Relaxed structures: Y3PO3

In Y3PO3, one O atom in 12 (site 3 of 3) was replaced by N or F. All runs used one cell of 28 atoms, in which the atoms and the lattice relaxed.

Y3PO3 (P-1), relaxed in r2SCAN:
{"group": "P-1", "cell": {"a": 3.7, "b": 6.66, "c": 10.331, "alpha": 91.76, "beta": 100.31, "gamma": 106.12}, "sites": [["O", "2i", 0.1336, 0.0661, 0.2011], ["O", "2i", 0.2778, 0.9673, 0.5883], ["O", "2i", 0.3503, 0.6861, 0.0146], ["P", "2i", 0.0655, 0.447, 0.6839], ["Y", "2i", 0.236, 0.3616, 0.1104], ["Y", "2i", 0.3297, 0.2168, 0.4427], ["Y", "2i", 0.4551, 0.1252, 0.785]]}

Y3PO3 (P-1), relaxed in PBEsol:
{"group": "P-1", "cell": {"a": 3.671, "b": 6.616, "c": 10.232, "alpha": 91.87, "beta": 100.33, "gamma": 106.1}, "sites": [["O", "2i", 0.1347, 0.0675, 0.202], ["O", "2i", 0.2771, 0.9664, 0.5879], ["O", "2i", 0.3498, 0.6858, 0.0137], ["P", "2i", 0.0636, 0.4448, 0.6822], ["Y", "2i", 0.2375, 0.3635, 0.1114], ["Y", "2i", 0.3308, 0.2181, 0.4437], ["Y", "2i", 0.4544, 0.1234, 0.7854]]}

Y3PO3 (P-1), relaxed in r2SCAN+D3(BJ)-ATM:
{"group": "P-1", "cell": {"a": 3.69, "b": 6.65, "c": 10.288, "alpha": 91.87, "beta": 100.33, "gamma": 106.1}, "sites": [["O", "2i", 0.1339, 0.0671, 0.2007], ["O", "2i", 0.2772, 0.9663, 0.5882], ["O", "2i", 0.3501, 0.6862, 0.0141], ["P", "2i", 0.0642, 0.4452, 0.683], ["Y", "2i", 0.2372, 0.3631, 0.1113], ["Y", "2i", 0.3309, 0.218, 0.444], ["Y", "2i", 0.4546, 0.1235, 0.7857]]}

Y3PO3 (P-1), relaxed in HSE06:
{"group": "P-1", "cell": {"a": 3.687, "b": 6.646, "c": 10.318, "alpha": 91.72, "beta": 100.29, "gamma": 106.1}, "sites": [["O", "2i", 0.1329, 0.0655, 0.2004], ["O", "2i", 0.2782, 0.9679, 0.5885], ["O", "2i", 0.3504, 0.6856, 0.0151], ["P", "2i", 0.0658, 0.4478, 0.6838], ["Y", "2i", 0.2356, 0.3612, 0.11], ["Y", "2i", 0.3292, 0.2161, 0.4424], ["Y", "2i", 0.4551, 0.1256, 0.7847]]}

N substituting for O (site 3 of 3) in Y3PO3 (P-1), 1 in 12, relaxed in r2SCAN:
28
Lattice="6.4631 -1.8259 -0.0261 -0.0006 -7.3054 -0.0006 -0.9194 -1.8272 -10.2136" pbc="T T T"
O 1.093 -7.328 -10.059
O 1.093 -3.63 -10.07
Y 3.311 -7.283 -9.14
Y 3.297 -3.677 -9.13
O 5.266 -7.334 -8.144
Y -0.012 -3.649 -8.081
O 5.258 -3.624 -8.141
Y 0.065 -7.311 -8.022
P 2.222 -5.474 -6.96
P 2.215 -9.14 -6.949
O 5.716 -5.48 -6.057
O 5.72 -9.131 -6.031
Y 4.561 -7.308 -5.707
Y 4.568 -3.651 -5.691
Y 0.966 -7.31 -4.518
Y 0.965 -3.649 -4.53
O -0.194 -5.476 -4.201
O -0.188 -1.831 -4.199
P 3.307 -5.49 -3.296
P 3.301 -1.813 -3.293
Y 5.51 -7.297 -2.193
O 0.307 -7.288 -2.101
O 0.311 -3.671 -2.091
Y 5.529 -3.66 -2.141
Y 2.259 -7.301 -1.135
Y 2.309 -3.655 -1.107
O 4.409 -7.306 -0.209
N 4.44 -3.651 -0.169

N substituting for O (site 3 of 3) in Y3PO3 (P-1), 1 in 12, relaxed in PBEsol:
28
Lattice="6.4152 -1.8119 -0.0219 -0.0003 -7.2485 -0.0005 -0.9189 -1.8128 -10.126" pbc="T T T"
O 1.079 -7.269 -9.978
O 1.079 -3.604 -9.989
Y 3.272 -7.229 -9.049
Y 3.257 -3.646 -9.039
O 5.214 -7.279 -8.059
O 5.206 -3.594 -8.055
Y 0.056 -7.254 -7.951
Y -0.028 -3.62 -8.016
P 2.189 -9.07 -6.876
P 2.195 -5.429 -6.888
O 5.673 -9.059 -5.971
O 5.669 -5.438 -5.998
Y 4.515 -7.251 -5.648
Y 4.522 -3.623 -5.637
Y 0.963 -7.253 -4.485
Y 0.962 -3.621 -4.497
O -0.193 -5.433 -4.168
O -0.189 -1.817 -4.167
P 3.289 -5.454 -3.277
P 3.283 -1.793 -3.275
Y 5.476 -7.24 -2.167
O 0.31 -7.233 -2.093
O 0.315 -3.641 -2.084
Y 5.495 -3.632 -2.121
Y 2.25 -7.245 -1.131
Y 2.301 -3.626 -1.103
O 4.377 -7.249 -0.197
N 4.408 -3.623 -0.158

N substituting for O (site 3 of 3) in Y3PO3 (P-1), 1 in 12, relaxed in r2SCAN+D3(BJ)-ATM:
28
Lattice="6.4496 -1.8215 -0.0238 -0.0006 -7.2878 -0.0005 -0.921 -1.8227 -10.1805" pbc="T T T"
O 1.084 -7.31 -10.03
O 1.084 -3.622 -10.041
Y 3.296 -7.266 -9.102
Y 3.282 -3.667 -9.093
O 5.247 -7.317 -8.115
Y -0.023 -3.64 -8.06
O 5.239 -3.614 -8.111
Y 0.057 -7.293 -7.998
P 2.204 -9.118 -6.922
P 2.21 -5.46 -6.931
O 5.704 -9.108 -6.008
O 5.699 -5.467 -6.035
Y 4.544 -7.29 -5.68
Y 4.551 -3.642 -5.666
Y 0.967 -7.292 -4.509
Y 0.966 -3.641 -4.522
O -0.192 -5.462 -4.188
O -0.186 -1.827 -4.186
P 3.304 -5.479 -3.288
P 3.299 -1.806 -3.286
Y 5.504 -7.279 -2.179
O 0.31 -7.271 -2.095
O 0.315 -3.662 -2.084
Y 5.523 -3.651 -2.13
Y 2.258 -7.284 -1.136
Y 2.31 -3.646 -1.109
O 4.402 -7.288 -0.203
N 4.435 -3.643 -0.162

N substituting for O (site 3 of 3) in Y3PO3 (P-1), 1 in 12, relaxed in HSE06:
28
Lattice="6.4491 -1.8196 -0.0261 -0.0004 -7.2795 -0.0002 -0.9173 -1.8202 -10.2115" pbc="T T T"
O 1.093 -3.617 -10.06
O 1.092 -7.302 -10.05
Y 3.312 -7.255 -9.144
Y 3.299 -3.665 -9.136
O 5.264 -7.305 -8.153
Y 0.003 -3.636 -8.068
O 5.256 -3.614 -8.148
Y 0.072 -7.284 -8.014
P 2.227 -5.453 -6.956
P 2.222 -9.107 -6.946
O 5.704 -5.461 -6.055
O 5.709 -9.098 -6.032
Y 4.552 -7.282 -5.711
Y 4.559 -3.638 -5.699
Y 0.957 -7.284 -4.516
Y 0.955 -3.636 -4.525
O -0.198 -5.457 -4.199
O -0.194 -1.823 -4.197
P 3.289 -5.479 -3.297
P 3.285 -1.8 -3.295
Y 5.497 -7.271 -2.195
O 0.301 -7.263 -2.09
O 0.305 -3.657 -2.085
Y 5.511 -3.647 -2.144
Y 2.247 -7.276 -1.123
Y 2.299 -3.642 -1.094
O 4.397 -7.279 -0.216
N 4.423 -3.639 -0.179

F substituting for O (site 3 of 3) in Y3PO3 (P-1), 1 in 12, spin-polarized, relaxed in r2SCAN:
28
Lattice="6.4312 -1.8446 0.025 -0.0048 -7.395 -0.0033 -0.9969 -1.8539 -10.155" pbc="T T T"
O 1.095 -7.363 -10.007
O 1.106 -3.73 -9.999
Y 3.144 -7.479 -8.9
Y 3.159 -3.615 -8.921
O 5.222 -7.373 -8.349
O 5.179 -3.709 -8.103
Y -0.072 -7.369 -8.034
Y -0.032 -3.725 -8.005
P 2.148 -5.538 -6.953
P 2.157 -9.253 -6.945
O 5.589 -9.216 -6.001
O 5.62 -5.575 -5.954
Y 4.522 -3.695 -5.643
Y 4.417 -7.402 -5.44
Y 1.067 -7.382 -4.691
Y 0.957 -3.735 -4.555
O -0.139 -1.835 -4.224
O -0.135 -5.577 -4.132
P 3.278 -5.528 -3.166
P 3.285 -1.852 -3.169
Y 5.434 -3.67 -2.27
Y 5.454 -7.416 -2.111
O 0.213 -3.678 -2.032
O 0.153 -7.428 -1.775
Y 2.156 -3.686 -1.167
Y 2.223 -7.395 -1.131
O 4.37 -7.386 -0.091
F 4.442 -3.699 -0.096

F substituting for O (site 3 of 3) in Y3PO3 (P-1), 1 in 12, spin-polarized, relaxed in PBEsol:
28
Lattice="6.3878 -1.831 0.005 -0.0011 -7.3276 0.0022 -0.9559 -1.8291 -10.028" pbc="T T T"
O 1.102 -7.283 -9.898
O 1.113 -3.702 -9.889
Y 3.137 -7.41 -8.773
Y 3.154 -3.571 -8.791
O 5.165 -7.309 -8.068
O 5.174 -3.676 -8.051
Y -0.029 -7.317 -7.914
Y 0 -3.671 -7.896
P 2.145 -9.158 -6.819
P 2.153 -5.489 -6.83
O 5.587 -9.15 -5.908
O 5.592 -5.499 -5.894
Y 4.463 -7.323 -5.491
Y 4.453 -3.662 -5.542
Y 1.029 -7.312 -4.547
Y 1.011 -3.68 -4.526
O -0.114 -1.823 -4.168
O -0.136 -5.504 -4.117
P 3.271 -5.486 -3.184
P 3.279 -1.841 -3.184
Y 5.405 -3.647 -2.257
Y 5.411 -7.341 -2.121
O 0.215 -3.649 -1.991
O 0.222 -7.344 -1.927
Y 2.162 -3.658 -1.179
Y 2.232 -7.331 -1.125
O 4.36 -7.318 -0.11
F 4.475 -3.672 -0.093

F substituting for O (site 3 of 3) in Y3PO3 (P-1), 1 in 12, spin-polarized, relaxed in r2SCAN+D3(BJ)-ATM:
28
Lattice="6.4131 -1.8409 0.0225 -0.0034 -7.3753 -0.0041 -0.9903 -1.8499 -10.1219" pbc="T T T"
O 1.095 -7.344 -9.978
O 1.106 -3.722 -9.97
Y 3.14 -7.46 -8.871
Y 3.157 -3.608 -8.896
O 5.211 -7.354 -8.317
O 5.172 -3.702 -8.085
Y -0.065 -7.352 -8.009
Y -0.023 -3.714 -7.978
P 2.157 -9.23 -6.92
P 2.151 -5.526 -6.927
O 5.576 -9.196 -5.984
O 5.607 -5.559 -5.936
Y 4.503 -3.688 -5.623
Y 4.406 -7.384 -5.433
Y 1.072 -7.364 -4.676
Y 0.961 -3.724 -4.538
O -0.136 -1.829 -4.209
O -0.131 -5.565 -4.122
P 3.269 -5.515 -3.161
P 3.272 -1.847 -3.168
Y 5.415 -3.663 -2.263
Y 5.436 -7.398 -2.11
O 0.212 -3.669 -2.028
O 0.148 -7.408 -1.763
Y 2.152 -3.677 -1.167
Y 2.216 -7.375 -1.131
O 4.361 -7.366 -0.092
F 4.432 -3.691 -0.095

F substituting for O (site 3 of 3) in Y3PO3 (P-1), 1 in 12, spin-polarized, relaxed in HSE06:
28
Lattice="6.4232 -1.8373 0.025 -0.0051 -7.3665 -0.0038 -0.996 -1.8474 -10.1449" pbc="T T T"
O 1.097 -7.333 -9.995
O 1.108 -3.718 -9.986
Y 3.14 -7.452 -8.893
Y 3.149 -3.599 -8.91
O 5.218 -7.346 -8.367
O 5.166 -3.695 -8.096
Y -0.075 -7.341 -8.027
Y -0.04 -3.714 -7.999
P 2.149 -9.215 -6.934
P 2.146 -5.519 -6.942
O 5.577 -9.176 -6
O 5.614 -5.558 -5.951
Y 4.522 -3.681 -5.638
Y 4.412 -7.374 -5.413
Y 1.065 -7.353 -4.706
Y 0.952 -3.722 -4.557
O -0.139 -1.827 -4.222
O -0.132 -5.559 -4.123
P 3.278 -5.507 -3.164
P 3.281 -1.843 -3.168
Y 5.438 -3.653 -2.27
Y 5.452 -7.388 -2.106
O 0.216 -3.663 -2.025
O 0.149 -7.399 -1.752
Y 2.154 -3.672 -1.167
Y 2.221 -7.366 -1.129
O 4.358 -7.359 -0.091
F 4.435 -3.683 -0.099
